Relaxed structures: Fm-3m Pt(100) on C2/m Sr2Ru3O10(10-1)

8 cells of Pt(100) on 1 of Sr2Ru3O10(10-1), with [011] along [010]; the film is strained by +2.2% and −0.7% in the plane and −1.2% along its normal. The learned potential PET-MAD placed the film on the substrate, for up to three pairs of terminations. DFT then relaxed up to 6 Å on each side of the interface, with the rest of the substrate held and the rest of the film rigid, and the same atoms of each slab alone.

The interface (O40Pt48Ru12Sr8), relaxed in r2SCAN+rVV10:
108
Lattice="5.5284 0 0 0 11.3748 0 0 0 35.84" pbc="T T F"
O 1.317 9.154 6.537
O 4.175 9.156 6.555
O 2.761 2.004 7.156
O 5.525 1.703 7.255
O 2.791 7.199 7.585
Ru 2.736 8.97 7.572
Ru 1.281 3.071 7.721
Ru 4.236 3.07 7.726
O 2.758 4.289 7.762
O 5.522 4.515 7.813
Sr 5.494 7.054 7.804
Sr 5.504 10.698 8.053
O 2.778 10.656 8.288
O 1.39 8.709 9.096
O 4.138 8.725 9.115
O 1.419 2.643 9.543
O 4.105 2.638 9.547
O 0.006 0.527 10.198
O 2.771 6.546 10.268
O 0 6.797 10.325
Sr 2.757 0.233 10.733
Ru 5.527 2.252 10.835
Ru 1.505 7.922 10.821
Ru 4.027 7.926 10.821
Sr 2.758 4.155 11.065
O 0.003 4.02 11.351
O 0.002 8.993 11.378
O 2.768 9.259 11.457
O 1.372 1.87 12.106
O 4.156 1.87 12.106
O 1.392 7.171 12.625
O 4.136 7.171 12.625
O 2.744 5.099 13.327
Sr 5.426 5.161 13.524
O 2.869 0.149 13.613
O 0.155 11.302 13.56
Ru 4.428 1.317 13.931
Sr 0.044 8.836 13.891
Ru 1.379 1.379 13.963
Ru 2.659 6.787 14.034
O 2.911 2.522 14.272
O 0.054 2.809 14.357
O 2.996 8.521 14.443
O 1.126 6.622 15.206
O 3.872 6.138 15.388
O 4.34 0.726 15.789
O 1.546 1.091 15.87
O 0.5 10.044 16.103
Sr 2.945 10.15 16.247
Sr 3.388 2.805 16.626
Ru 0.269 0.261 17.009
Ru 1.029 6.377 17.204
O 2.218 4.821 17.328
Ru 3.504 6.338 17.265
O 5.038 5.04 17.384
O 5.007 7.607 17.447
O 2.286 7.884 17.446
O 5.385 1.976 17.771
O 4.456 10.865 18.065
O 1.773 0.218 18.328
Pt 2.429 4.635 19.392
Pt 5.208 4.782 19.41
Pt 2.276 7.538 19.512
Pt 5.052 7.531 19.486
Pt 2.157 1.914 19.676
Pt 4.89 2.126 19.657
Pt 4.744 10.192 19.839
Pt 1.962 10.254 19.832
Pt 3.445 6.125 21.533
Pt 0.637 0.501 21.624
Pt 3.439 0.492 21.62
Pt 0.679 3.407 21.582
Pt 3.424 3.35 21.555
Pt 0.698 6.154 21.561
Pt 0.603 8.902 21.683
Pt 3.357 8.894 21.686
Pt 2.026 1.899 23.549
Pt 4.789 1.912 23.546
Pt 2.034 4.72 23.542
Pt 4.788 4.726 23.524
Pt 2.014 7.515 23.585
Pt 4.776 7.512 23.576
Pt 2.006 10.416 23.562
Pt 4.768 10.412 23.561
Pt 0.64 0.442 25.495
Pt 3.405 0.442 25.495
Pt 0.64 3.286 25.495
Pt 3.405 3.286 25.495
Pt 0.64 6.13 25.495
Pt 3.405 6.13 25.495
Pt 0.64 8.973 25.495
Pt 3.405 8.973 25.495
Pt 2.024 1.864 27.431
Pt 4.788 1.864 27.431
Pt 2.024 4.708 27.431
Pt 4.788 4.708 27.431
Pt 2.024 7.552 27.431
Pt 4.788 7.552 27.431
Pt 2.024 10.396 27.431
Pt 4.788 10.396 27.431
Pt 0.643 0.445 29.32
Pt 3.407 0.445 29.32
Pt 0.643 3.288 29.32
Pt 3.407 3.288 29.32
Pt 0.643 6.132 29.32
Pt 3.407 6.132 29.32
Pt 0.643 8.976 29.32
Pt 3.407 8.976 29.32

The strained slab of Fm-3m Pt(100) alone (Pt48), relaxed in r2SCAN+rVV10:
48
Lattice="5.5284 0 0 0 11.3748 0 0 0 23.04" pbc="T T F"
Pt 2.079 1.838 6.732
Pt 4.843 1.838 6.732
Pt 2.079 4.683 6.733
Pt 4.843 4.683 6.733
Pt 2.079 7.524 6.733
Pt 4.843 7.524 6.733
Pt 2.079 10.367 6.732
Pt 4.844 10.368 6.732
Pt 0.697 0.415 8.624
Pt 3.461 0.415 8.624
Pt 0.697 3.259 8.625
Pt 3.461 3.259 8.625
Pt 0.697 6.103 8.626
Pt 3.461 6.103 8.626
Pt 0.697 8.946 8.625
Pt 3.461 8.946 8.625
Pt 2.078 1.836 10.55
Pt 4.843 1.836 10.55
Pt 2.078 10.368 10.55
Pt 4.843 10.368 10.55
Pt 2.078 4.68 10.55
Pt 4.843 4.68 10.55
Pt 2.078 7.524 10.55
Pt 4.843 7.524 10.55
Pt 0.696 0.414 12.486
Pt 3.46 0.414 12.486
Pt 0.696 3.257 12.486
Pt 3.46 3.257 12.486
Pt 0.696 6.101 12.486
Pt 3.46 6.101 12.486
Pt 0.696 8.945 12.486
Pt 3.46 8.945 12.486
Pt 2.079 1.836 14.422
Pt 4.844 1.836 14.422
Pt 2.079 4.679 14.422
Pt 4.844 4.679 14.422
Pt 2.079 7.523 14.422
Pt 4.844 7.523 14.422
Pt 2.079 10.367 14.422
Pt 4.844 10.367 14.422
Pt 0.699 0.416 16.311
Pt 3.463 0.416 16.311
Pt 0.699 3.26 16.311
Pt 3.463 3.26 16.311
Pt 0.699 6.103 16.311
Pt 3.463 6.103 16.311
Pt 0.699 8.947 16.311
Pt 3.463 8.947 16.311

The interface (O40Pt48Ru12Sr8), relaxed in r2SCAN+rVV10:
108
Lattice="5.5284 0 0 0 11.3748 0 0 0 38.4" pbc="T T F"
O 0.613 4.3 7.683
O 3.447 7.926 8.041
O 1.053 9.092 8.109
O 2.688 2.448 8.445
O 5.422 1.947 8.64
Ru 1.217 3.416 9.085
Ru 2.626 9.055 9.082
Sr 5.455 6.974 9.19
O 2.915 10.817 9.22
Ru 4.226 3.266 9.274
Sr 5.475 10.926 9.368
O 2.695 4.511 9.58
O 5.306 4.612 9.978
O 1.42 8.722 10.45
O 4.057 8.768 10.415
O 1.304 2.631 10.839
O 3.989 2.463 10.969
O 0.052 0.467 11.611
O 2.792 6.603 11.625
O 0.03 6.885 11.685
Sr 2.754 0.282 12.157
Ru 5.518 2.23 12.213
Ru 4.057 7.974 12.214
Sr 2.712 4.22 12.314
Ru 1.536 7.942 12.257
O 5.498 4 12.698
O 0.021 9.052 12.73
O 2.785 9.304 12.82
O 1.372 1.87 13.479
O 4.156 1.87 13.479
O 1.392 7.171 13.999
O 4.136 7.171 13.999
O 5.389 11.097 14.687
O 2.742 5.073 14.788
O 2.659 11.366 14.761
Sr 0.097 4.884 15.145
Ru 4.178 1.106 15.249
Ru 1.138 1.049 15.272
Ru 2.831 6.833 15.297
Sr 5.503 8.725 15.379
O 2.637 2.183 15.742
O 2.841 8.643 15.767
O 5.442 2.443 15.864
O 4.346 6.581 16.502
O 1.485 6.662 16.652
O 1.098 0.216 17.098
O 3.876 0.401 17.098
O 3.102 4.431 17.549
O 0.408 4.573 17.726
Sr 2.442 9.502 17.976
Sr 2.279 2.21 18.136
O 5.33 9.56 18.12
Ru 4.392 5.684 18.236
Ru 1.895 5.731 18.291
Ru 5.112 11.342 18.371
O 3.141 7.109 18.944
O 0.362 6.756 19.007
O 0.14 1.531 19.155
O 3.397 0.018 19.551
O 4.434 4.553 19.813
Pt 0.321 7.394 20.936
Pt 2.912 4.402 21.024
Pt 3.079 7.357 20.953
Pt 0.365 1.525 21.112
Pt 3.11 1.565 21.148
Pt 3.136 10.041 21.091
Pt 0.378 10.126 21.064
Pt 0.35 4.313 21.158
Pt 1.724 2.952 23.044
Pt 1.702 5.838 22.98
Pt 4.463 5.838 22.985
Pt 1.758 8.632 22.991
Pt 4.513 8.605 23.007
Pt 1.715 0.096 23.082
Pt 4.508 0.095 23.089
Pt 4.472 2.953 23.077
Pt 0.347 1.533 25.015
Pt 3.107 1.521 24.982
Pt 0.341 4.393 24.957
Pt 3.103 4.39 24.969
Pt 0.351 7.202 24.965
Pt 3.109 7.205 24.963
Pt 0.355 10.018 24.985
Pt 3.123 10.03 24.978
Pt 1.727 0.096 26.911
Pt 4.492 0.096 26.911
Pt 1.727 2.94 26.911
Pt 4.492 2.94 26.911
Pt 1.727 5.783 26.911
Pt 4.492 5.783 26.911
Pt 1.727 8.627 26.911
Pt 4.492 8.627 26.911
Pt 0.346 1.518 28.847
Pt 3.111 1.518 28.847
Pt 0.346 4.362 28.847
Pt 3.111 4.362 28.847
Pt 0.346 7.205 28.847
Pt 3.111 7.205 28.847
Pt 0.346 10.049 28.847
Pt 3.111 10.049 28.847
Pt 1.73 0.098 30.735
Pt 4.494 0.098 30.735
Pt 1.73 2.942 30.735
Pt 4.494 2.942 30.735
Pt 1.73 5.786 30.735
Pt 4.494 5.786 30.735
Pt 1.73 8.629 30.735
Pt 4.494 8.629 30.735
